Relaxed point defects in Er6MgGe2S14 (P3)

Each is one defect in a periodic cell, named by the atoms that it adds and removes. Nearby atoms may have rearranged, and its site needn't be the most stable one. Unless it was free, the lattice is the bulk crystal's, which may come from another functional.

One interstitial Cu atom (CuEr18Ge6Mg3S42), relaxed in r2SCAN with the lattice free:
70
Lattice="9.6175 0 5.9957 -4.8088 8.329 5.9957 -4.8088 -8.329 5.9957" pbc="T T T"
S -1.791 -1.265 3.374
S 1.994 -0.92 3.374
S -0.197 2.185 3.374
Cu 0.002 0 3.573
S -1.566 -4.322 4.567
S 4.529 0.803 4.567
S -2.957 3.518 4.567
Er -2.466 -1.753 5.966
Er 2.754 -1.262 5.966
Er -0.281 3.014 5.966
S -3.061 -7.084 6.376
S 7.669 0.889 6.376
S -4.601 6.195 6.376
S 0.162 -2.09 6.472
S -1.888 0.906 6.472
S 1.732 1.183 6.472
S -3.201 -3.922 7.546
S 2.967 -3.656 7.527
S 5.001 -0.814 7.546
S -4.646 -0.74 7.527
S 1.686 4.396 7.527
S -1.793 4.735 7.546
S -0.025 -5.556 7.783
S -4.796 2.801 7.783
S 4.827 2.755 7.783
Mg 0.002 0 7.874
Ge 4.767 -2.815 8.518
Ge -4.818 -2.719 8.518
Ge 0.057 5.534 8.518
Er -2.391 -6.535 8.934
Er 6.858 1.195 8.934
Er -4.461 5.339 8.934
Er 1.96 -7.049 9.048
Er 0.29 -3.057 8.973
Er -2.789 1.279 8.973
Er -7.081 1.828 9.048
Er 2.506 1.778 8.973
Er 5.127 5.22 9.048
S -1.735 -1.187 9.354
S 1.899 -0.911 9.354
S -0.157 2.098 9.354
S 1.823 -4.696 10.588
S -1.656 -4.348 10.557
S 4.597 0.738 10.557
S -4.975 0.771 10.588
S -2.934 3.61 10.557
S 3.159 3.925 10.588
S -4.817 -2.759 10.751
S 4.801 -2.795 10.751
S 0.023 5.553 10.751
Ge -0.03 -5.532 11.54
Ge 4.809 2.738 11.54
Ge -4.773 2.794 11.54
Er -2.441 -1.748 11.877
Er 2.737 -1.242 11.877
Er -0.29 2.989 11.877
Er 4.457 -5.264 12.061
Er -6.784 -1.226 12.061
Er 2.334 6.49 12.061
S 0.152 -2.108 12.533
S -1.898 0.924 12.533
S 1.752 1.184 12.533
S 2.941 -3.529 13.575
S -4.523 -0.78 13.575
S 1.589 4.309 13.575
Mg 0.002 0 13.814
S -1.683 -1.167 15.515
S 1.856 -0.876 15.515
S -0.166 2.043 15.515
Mg 0.002 0 17.043

One interstitial H atom (Er18Ge6HMg3S42, charge +1), loosely relaxed in r2SCAN:
70
Lattice="9.6553 0 -5.9019 -4.8276 8.3617 -5.9019 4.8276 8.3617 5.9019" pbc="T T T"
Mg 4.826 8.338 -10.01
Er 1.908 9.48 -8.825
S 3.131 7.144 -8.465
S 6.735 7.525 -8.481
S 4.659 10.357 -8.267
S 6.695 3.576 -7.308
S -0.304 9.141 -7.272
S 8.047 12.354 -7.297
Er 9.335 3.029 -6.084
Er -2.078 7.172 -5.959
Er 7.218 14.979 -5.971
Er 2.419 6.575 -5.901
Er 7.572 7.151 -5.918
Er 4.495 11.37 -5.672
S 9.833 14.617 -5.469
S 7.765 0.945 -5.393
S 5.041 6.237 -5.43
S 2.911 9.233 -5.413
S -3.129 9.598 -5.428
S 6.568 9.576 -5.408
S 1.604 4.384 -4.394
S 7.861 4.711 -4.352
S 0.214 7.595 -4.379
S 9.887 7.581 -4.401
S 6.488 12.803 -4.352
S 2.99 13.201 -4.345
S 4.828 2.789 -4.138
S 0.045 11.155 -4.134
S 9.644 11.156 -4.135
Mg 4.842 8.336 -4.04
Ge -0.013 5.591 -3.452
Ge 9.685 5.609 -3.424
Ge 4.857 13.985 -3.411
H 9.088 3.084 -3.079
Er 2.45 1.84 -2.998
Er 11.668 9.582 -3
Er -2.252 10.17 -2.964
Er 5.202 5.309 -2.914
Er 2.03 9.536 -2.894
Er 7.299 10.168 -2.894
Er 0.357 13.708 -2.928
Er 10.016 13.69 -2.946
S 4.621 10.506 -2.658
S 3.124 7.101 -2.596
S 6.788 7.466 -2.607
S 6.686 3.522 -1.384
S 3.208 3.981 -1.385
S -0.233 9.147 -1.363
S 9.459 9.14 -1.381
S 1.852 11.944 -1.391
S 8.072 12.357 -1.383
S 9.666 5.546 -1.213
S -0.006 5.603 -1.244
S 4.839 13.964 -1.213
Ge 4.82 2.778 -0.432
Ge 9.679 11.147 -0.438
Ge 0.002 11.16 -0.432
Er 4.473 11.376 -0.05
Er 2.414 6.545 -0.038
Er 7.599 7.162 -0.047
S 5.034 6.236 0.436
S 2.905 9.238 0.388
S 6.549 9.59 0.383
S 1.598 4.34 1.526
S 9.891 7.614 1.518
S 2.969 13.159 1.502
Mg 4.828 8.356 1.776
S 4.609 10.475 3.217
S 3.103 7.142 3.276
S 6.742 7.526 3.285

One interstitial H atom (Er18Ge6HMg3S42, charge -1), loosely relaxed in r2SCAN:
70
Lattice="9.6553 0 -5.9019 -4.8276 8.3617 -5.9019 4.8276 8.3617 5.9019" pbc="T T T"
Mg 4.85 8.389 -9.917
Er 2.044 9.554 -8.772
Er 5.224 5.383 -8.74
S 6.823 7.552 -8.54
S 4.619 10.499 -8.462
S 3.136 7.14 -8.436
S 6.719 3.534 -7.294
S 8.032 12.511 -7.279
S -0.228 9.159 -7.247
Er 7.662 7.245 -5.966
Er 9.34 2.987 -5.943
Er -2.053 7.172 -5.878
Er 4.46 11.358 -5.883
Er 7.253 14.975 -5.923
Er 2.488 6.582 -5.83
S 5.156 6.246 -5.595
S -3.095 9.607 -5.455
S 7.76 0.905 -5.383
S 2.906 9.246 -5.383
S 6.544 9.631 -5.423
S 9.861 14.648 -5.373
S 1.623 4.339 -4.386
S 7.888 4.818 -4.412
S 9.968 7.607 -4.447
S 6.447 12.769 -4.364
S 3.004 13.179 -4.365
S 0.276 7.553 -4.32
S 4.867 2.759 -4.137
Mg 4.879 8.37 -4.107
S 0.046 11.136 -4.102
S 9.647 11.216 -4.111
Ge 9.731 5.631 -3.456
Ge 0.008 5.534 -3.434
Ge 4.846 13.973 -3.407
Er 5.37 5.282 -3.05
Er 11.693 9.582 -2.996
Er -2.404 10.341 -2.964
Er 0.377 13.71 -2.964
Er 2.477 1.823 -2.911
Er 7.281 10.214 -2.914
S 3.336 6.939 -2.84
Er 1.985 9.315 -2.686
S 6.847 7.506 -2.638
S 4.633 10.452 -2.572
S 6.723 3.566 -1.351
S 3.302 4.005 -1.424
H 1.473 7.849 -1.398
S 9.448 9.139 -1.406
S -0.449 9.334 -1.36
S 1.837 11.945 -1.392
S 8.078 12.354 -1.346
S -0.015 5.517 -1.239
S 9.689 5.595 -1.242
S 4.868 13.974 -1.198
Ge 4.856 2.798 -0.392
Ge 9.696 11.122 -0.437
Ge -0.042 11.285 -0.41
Er 2.429 6.583 -0.262
Er 7.62 7.159 -0.06
Er 4.528 11.37 -0.055
S 5.062 6.294 0.442
S 2.969 9.279 0.426
S 6.599 9.575 0.465
S 1.664 4.414 1.482
S 9.899 7.604 1.535
S 2.991 13.125 1.51
Mg 4.854 8.368 1.836
S 3.15 7.192 3.348
S 4.648 10.463 3.313
S 6.774 7.499 3.357

One interstitial H atom (Er36Ge12HMg6S84, atomic moments summing to 0.7 μB), relaxed in r2SCAN:
139
Lattice="9.6553 0 -11.8038 -4.8276 8.3617 -11.8038 4.8276 8.3617 11.8038" pbc="T T T"
Mg 4.819 8.365 -21.772
S 5.008 6.261 -17.242
S 2.906 9.25 -17.24
S 6.538 9.589 -17.236
S 7.814 4.776 -16.188
S 0.225 7.576 -16.19
S 6.442 12.747 -16.188
Mg 4.818 8.366 -15.853
Er 5.182 5.336 -14.723
Er 2.017 9.572 -14.728
Er 7.264 10.199 -14.726
S 3.103 7.13 -14.388
S 6.762 7.498 -14.409
S 4.61 10.473 -14.387
S 6.683 3.572 -13.193
S -0.248 9.157 -13.183
S 8.047 12.366 -13.18
Er 9.317 3 -11.857
Er 7.602 7.163 -11.855
Er 2.418 6.573 -11.818
Er -2.063 7.159 -11.835
Er 4.482 11.355 -11.829
Er 7.224 14.936 -11.84
S 5.049 6.253 -11.389
S 6.564 9.591 -11.357
S 2.902 9.245 -11.33
S 1.61 4.369 -10.29
S 7.819 4.776 -10.301
S 0.234 7.57 -10.265
S 9.889 7.577 -10.295
S 6.44 12.743 -10.285
S 2.978 13.137 -10.284
S 4.829 2.783 -10.042
Mg 4.849 8.358 -9.991
S 0.012 11.138 -10.024
S 9.656 11.158 -10.033
Ge -0.009 5.561 -9.34
Ge 9.656 5.584 -9.342
Ge 4.823 13.942 -9.341
Er 5.234 5.311 -8.868
Er -2.424 10.241 -8.881
Er 6.84 1.205 -8.841
Er 2.019 9.485 -8.792
Er 7.275 10.195 -8.836
Er 10.013 13.7 -8.834
S 3.181 7.063 -8.579
S 9.43 2.113 -8.501
S -2.906 7.512 -8.499
S 6.775 7.494 -8.509
S 4.613 10.454 -8.493
S 7.931 15.492 -8.498
S 6.689 3.564 -7.283
S 3.235 3.996 -7.301
S -0.37 9.205 -7.252
S 9.413 9.16 -7.288
S 1.848 11.914 -7.292
S 8.045 12.362 -7.285
H 1.196 8.158 -7.165
S -0.023 5.566 -7.136
S 9.654 5.576 -7.135
S 4.824 13.938 -7.134
Ge 4.83 2.786 -6.335
Ge -0.008 11.211 -6.305
Ge 9.657 11.156 -6.332
Er 2.392 6.598 -6.017
Er -0.328 2.999 -5.932
Er 9.314 2.999 -5.932
Er 12.052 6.582 -5.936
Er -2.093 7.154 -5.92
Er 7.582 7.155 -5.943
Er 4.513 11.364 -5.936
Er 7.221 14.942 -5.937
S 5.018 6.271 -5.454
S 2.932 9.269 -5.429
S 6.563 9.585 -5.444
S 1.631 4.396 -4.404
S 7.807 4.774 -4.386
S 0.232 7.583 -4.409
S 9.878 7.577 -4.391
S 6.452 12.751 -4.38
S 2.985 13.135 -4.384
S 4.83 2.792 -4.133
Mg 4.834 8.363 -4.057
S -0.004 11.165 -4.114
S 9.658 11.16 -4.131
Ge 0.013 5.586 -3.457
Ge 9.65 5.58 -3.44
Ge 4.829 13.941 -3.435
Er 2.452 1.837 -2.934
Er 5.176 5.332 -2.942
Er 2.033 9.575 -2.929
Er 11.677 9.574 -2.938
Er 7.283 10.189 -2.934
Er 0.357 13.703 -2.918
S -0.208 2.114 -2.605
S 3.111 7.138 -2.585
S 12.76 7.133 -2.593
S 6.757 7.489 -2.591
S 4.629 10.473 -2.588
S 1.93 15.859 -2.588
S 6.677 3.581 -1.38
S 3.22 3.999 -1.379
S 9.414 9.149 -1.392
S -0.242 9.162 -1.391
S 1.855 11.943 -1.382
S 8.046 12.354 -1.379
S 0.007 5.58 -1.247
S 9.653 5.573 -1.233
S 4.832 13.942 -1.226
Ge 4.829 2.791 -0.422
Ge 9.659 11.144 -0.438
Ge 0.003 11.156 -0.43
Er 2.405 6.582 -0.041
Er 7.586 7.151 -0.038
Er 4.497 11.358 -0.038
S 1.712 1.222 0.433
S 5.019 6.26 0.46
S 2.908 9.255 0.46
S 12.561 9.251 0.453
S 6.556 9.577 0.458
S 0.192 14.627 0.452
S 1.617 4.384 1.511
S 9.88 7.576 1.511
S 2.974 13.136 1.511
Mg 4.827 8.365 1.843
Er 5.187 5.33 2.962
Er 2.023 9.579 2.97
Er 7.278 10.189 2.969
S 3.108 7.135 3.31
S 6.755 7.49 3.313
S 4.62 10.467 3.314
S 3.209 4.023 4.516
S 9.412 9.15 4.516
S 1.852 11.946 4.519
Er 7.588 7.154 5.869
S 5.018 6.258 6.365
S 2.911 9.25 6.358
S 6.557 9.58 6.359
Mg 4.829 8.365 7.745
